Relaxed structures: Fm-3m Al(100) on Pca21 ZrO2(100)

13 cells of Al(100) on 4 of ZrO2(100), with [05-1] along [010]; the film is strained by +0.3% and −0.1% in the plane and +0.0% along its normal. The learned potential PET-MAD placed the film on the substrate, for up to three pairs of terminations. DFT then relaxed up to 6 Å on each side of the interface, with the rest of the substrate held and the rest of the film rigid, and the same atoms of each slab alone.

The interface (Al78O112Zr56), relaxed in r2SCAN+rVV10:
246
Lattice="10.1283 0 0 0 10.1708 0 0 0 43.2" pbc="T T F"
O 0.026 3.837 6.808
O 5.09 3.837 6.808
O 0.026 8.922 6.808
O 5.09 8.922 6.808
O 2.509 1.144 6.991
O 7.573 1.144 6.991
O 2.509 6.23 6.991
O 7.573 6.23 6.991
Zr 1.216 2.555 7.758
Zr 6.281 2.555 7.758
Zr 1.216 7.64 7.758
Zr 6.281 7.64 7.758
Zr 3.831 5.036 7.914
Zr 8.895 5.036 7.914
Zr 3.831 10.122 7.914
Zr 8.895 10.122 7.914
O 2.74 3.485 8.613
O 7.804 3.485 8.613
O 2.74 8.57 8.613
O 7.804 8.57 8.613
O 0.097 1.267 8.87
O 5.161 1.267 8.87
O 0.097 6.352 8.87
O 5.161 6.352 8.87
O 0.111 3.8 9.407
O 5.176 3.8 9.407
O 0.111 8.885 9.407
O 5.176 8.885 9.407
O 2.765 0.863 9.736
O 7.83 0.863 9.736
O 2.765 5.948 9.736
O 7.83 5.948 9.736
Zr 3.851 2.543 10.355
Zr 8.916 2.543 10.355
Zr 3.851 7.628 10.355
Zr 8.916 7.628 10.355
Zr 1.19 5.065 10.643
Zr 6.254 5.065 10.643
Zr 1.19 10.15 10.643
Zr 6.254 10.15 10.643
O 2.206 3.311 11.238
O 7.27 3.311 11.238
O 2.206 8.397 11.238
O 7.27 8.397 11.238
O 4.886 1.264 11.656
O 9.95 1.264 11.656
O 4.886 6.349 11.656
O 9.95 6.349 11.656
O 4.88 3.803 11.978
O 9.944 3.803 11.978
O 4.88 8.888 11.978
O 9.944 8.888 11.978
O 2.175 0.709 12.449
O 7.239 0.709 12.449
O 2.175 5.795 12.449
O 7.239 5.795 12.449
Zr 1.179 2.551 12.985
Zr 6.244 2.551 12.985
Zr 1.179 7.636 12.985
Zr 6.244 7.636 12.985
Zr 3.885 0.008 13.309
Zr 8.949 0.008 13.309
Zr 3.885 5.094 13.309
Zr 8.949 5.094 13.309
O 2.889 3.252 13.845
O 7.954 3.252 13.845
O 2.889 8.337 13.845
O 7.954 8.337 13.845
O 0.195 1.271 14.373
O 5.259 1.271 14.373
O 0.195 6.357 14.373
O 5.259 6.357 14.373
O 0.195 3.814 14.557
O 5.259 3.814 14.557
O 0.195 8.9 14.557
O 5.259 8.9 14.557
O 2.889 0.709 15.085
O 7.954 0.709 15.085
O 2.889 5.795 15.085
O 7.954 5.795 15.085
Zr 3.885 2.551 15.621
Zr 8.949 2.551 15.621
Zr 3.885 7.636 15.621
Zr 8.949 7.636 15.621
Zr 1.179 0.008 15.945
Zr 6.244 0.008 15.945
Zr 1.179 5.094 15.945
Zr 6.244 5.094 15.945
O 2.175 3.252 16.481
O 7.239 3.252 16.481
O 2.175 8.337 16.481
O 7.239 8.337 16.481
O 4.869 1.271 17.009
O 9.934 1.271 17.009
O 4.869 6.357 17.009
O 9.934 6.357 17.009
O 4.869 3.814 17.193
O 9.934 3.814 17.193
O 4.869 8.9 17.193
O 9.934 8.9 17.193
O 2.175 0.709 17.721
O 7.239 0.709 17.721
O 2.175 5.795 17.721
O 7.239 5.795 17.721
Zr 1.179 2.551 18.257
Zr 6.244 2.551 18.257
Zr 1.179 7.636 18.257
Zr 6.244 7.636 18.257
Zr 3.885 0.008 18.581
Zr 8.949 0.008 18.581
Zr 3.885 5.094 18.581
Zr 8.949 5.094 18.581
O 2.889 3.252 19.117
O 7.954 3.252 19.117
O 2.889 8.337 19.117
O 7.954 8.337 19.117
O 0.203 1.253 19.597
O 5.252 1.275 19.597
O 0.191 6.333 19.604
O 5.255 6.356 19.629
O 0.226 8.874 19.836
O 5.293 8.896 19.845
O 0.153 3.798 19.866
O 5.253 3.83 19.878
O 2.906 0.723 20.327
O 7.94 0.752 20.354
O 2.879 5.83 20.387
O 7.922 5.832 20.363
Zr 3.856 2.57 20.918
Zr 8.902 2.559 20.917
Zr 3.969 7.62 20.886
Zr 8.97 7.601 20.882
Zr 1.232 0.012 21.172
Zr 6.207 0.074 21.207
Zr 1.202 4.999 21.213
Zr 6.268 5.07 21.263
O 2.126 3.204 21.741
O 7.262 3.334 21.838
O 7.482 8.57 21.949
O 2.458 8.467 22.002
O 9.961 1.22 22.117
O 4.895 1.342 22.152
O 9.984 6.281 22.186
O 4.966 6.381 22.271
O 10.079 8.8 22.402
O 5.021 8.957 22.476
O 4.86 3.89 22.586
O 9.922 3.749 22.651
O 2.199 0.753 22.942
O 7.172 0.872 22.99
O 2.162 5.689 23.015
O 7.315 5.934 23.072
Zr 8.795 10.026 23.424
Zr 1.2 7.423 23.455
Zr 1.139 2.401 23.586
Zr 6.025 2.497 23.598
Zr 6.22 7.63 23.636
Zr 3.557 9.693 23.796
Zr 8.866 5.009 23.944
Zr 3.889 5.202 23.926
O 2.855 3.255 24.333
O 4.035 7.511 24.373
O 7.671 3.353 24.544
O 7.867 8.688 24.613
O 9.855 1.021 24.662
O 1.717 8.931 24.712
O 4.652 1.21 24.766
O 9.957 6.742 24.778
Al 3.322 2.173 25.761
Al 4.329 8.015 26.147
Al 5.534 0.354 26.196
Al 7.362 2.745 26.29
Al 1.925 9.753 26.317
Al 9.633 1.154 26.427
Al 0.816 3.611 26.384
Al 5 4.207 26.432
Al 6.473 6.418 26.439
Al 7.805 8.864 26.403
Al 0.151 7.193 26.501
Al 2.584 5.731 26.559
Al 8.731 5.018 26.807
Al 9.959 9.31 28.175
Al 7.608 0.689 28.275
Al 1.447 1.502 28.265
Al 5.293 2.199 28.254
Al 2.963 3.748 28.303
Al 2.196 7.785 28.268
Al 3.758 10.101 28.29
Al 9.186 2.997 28.426
Al 4.505 6.177 28.401
Al 8.348 7.021 28.437
Al 6.013 8.517 28.384
Al 6.784 4.545 28.47
Al 0.632 5.391 28.498
Al 9.588 1.071 30.308
Al 3.363 1.85 30.326
Al 0.242 7.384 30.329
Al 4.084 8.149 30.349
Al 8.013 8.951 30.336
Al 1.771 9.716 30.319
Al 5.681 0.306 30.352
Al 7.223 2.63 30.374
Al 1.021 3.417 30.377
Al 4.874 4.205 30.374
Al 8.782 5.002 30.392
Al 2.567 5.785 30.387
Al 6.451 6.574 30.393
Al 7.622 0.695 32.336
Al 1.389 1.478 32.336
Al 5.285 2.26 32.336
Al 9.18 3.042 32.336
Al 2.947 3.825 32.336
Al 6.843 4.607 32.336
Al 0.61 5.39 32.336
Al 4.506 6.172 32.336
Al 8.401 6.954 32.336
Al 2.168 7.737 32.336
Al 6.064 8.519 32.336
Al 9.959 9.302 32.336
Al 3.726 10.084 32.336
Al 5.674 0.304 34.348
Al 9.57 1.087 34.348
Al 3.337 1.869 34.348
Al 7.233 2.651 34.348
Al 1 3.434 34.348
Al 4.895 4.216 34.348
Al 8.791 4.998 34.348
Al 2.558 5.781 34.348
Al 6.454 6.563 34.348
Al 0.221 7.346 34.348
Al 4.116 8.128 34.348
Al 8.012 8.91 34.348
Al 1.779 9.693 34.348
Al 7.623 0.694 36.376
Al 1.391 1.476 36.376
Al 5.286 2.259 36.376
Al 9.182 3.041 36.376
Al 2.949 3.823 36.376
Al 6.844 4.606 36.376
Al 0.612 5.388 36.376
Al 4.507 6.17 36.376
Al 8.402 6.953 36.376
Al 2.17 7.735 36.376
Al 6.065 8.518 36.376
Al 9.961 9.3 36.376
Al 3.728 10.082 36.376

The strained slab of Fm-3m Al(100) alone (Al78), relaxed in r2SCAN+rVV10:
78
Lattice="10.1283 0 0 0 10.1708 0 0 0 24" pbc="T T F"
Al 5.687 0.321 7.058
Al 9.582 1.103 7.058
Al 3.349 1.886 7.058
Al 7.245 2.668 7.058
Al 1.012 3.451 7.058
Al 4.908 4.233 7.058
Al 8.803 5.015 7.058
Al 2.57 5.798 7.058
Al 6.466 6.58 7.058
Al 0.233 7.362 7.058
Al 4.129 8.145 7.058
Al 8.024 8.927 7.058
Al 1.791 9.71 7.058
Al 7.634 0.712 9.058
Al 1.401 1.495 9.058
Al 5.297 2.277 9.058
Al 9.192 3.059 9.058
Al 2.96 3.842 9.058
Al 6.855 4.624 9.058
Al 0.622 5.407 9.058
Al 4.518 6.189 9.058
Al 8.413 6.971 9.058
Al 2.181 7.754 9.058
Al 6.076 8.536 9.058
Al 9.972 9.319 9.058
Al 3.739 10.101 9.058
Al 5.686 0.321 11.044
Al 9.582 1.104 11.044
Al 3.349 1.886 11.044
Al 7.245 2.668 11.044
Al 1.012 3.451 11.044
Al 4.907 4.233 11.044
Al 8.803 5.015 11.044
Al 2.57 5.798 11.044
Al 6.465 6.58 11.044
Al 0.233 7.362 11.044
Al 4.128 8.145 11.044
Al 8.024 8.927 11.044
Al 1.791 9.71 11.044
Al 7.634 0.712 13.009
Al 1.401 1.495 13.009
Al 5.296 2.277 13.009
Al 9.192 3.059 13.009
Al 2.959 3.842 13.009
Al 6.855 4.624 13.009
Al 0.622 5.407 13.009
Al 4.517 6.189 13.009
Al 8.413 6.971 13.009
Al 2.18 7.754 13.009
Al 6.075 8.536 13.009
Al 9.971 9.319 13.009
Al 3.738 10.101 13.009
Al 5.686 0.321 15.021
Al 9.582 1.104 15.021
Al 3.349 1.886 15.021
Al 7.244 2.668 15.021
Al 1.012 3.451 15.021
Al 4.907 4.233 15.021
Al 8.803 5.016 15.021
Al 2.57 5.798 15.021
Al 6.465 6.58 15.021
Al 0.233 7.363 15.021
Al 4.128 8.145 15.021
Al 8.024 8.927 15.021
Al 1.791 9.71 15.021
Al 7.635 0.711 17.05
Al 1.402 1.493 17.05
Al 5.298 2.276 17.05
Al 9.193 3.058 17.05
Al 2.961 3.84 17.05
Al 6.856 4.623 17.05
Al 0.623 5.405 17.05
Al 4.519 6.187 17.05
Al 8.414 6.97 17.05
Al 2.182 7.752 17.05
Al 6.077 8.534 17.05
Al 9.973 9.317 17.05
Al 3.74 10.099 17.05
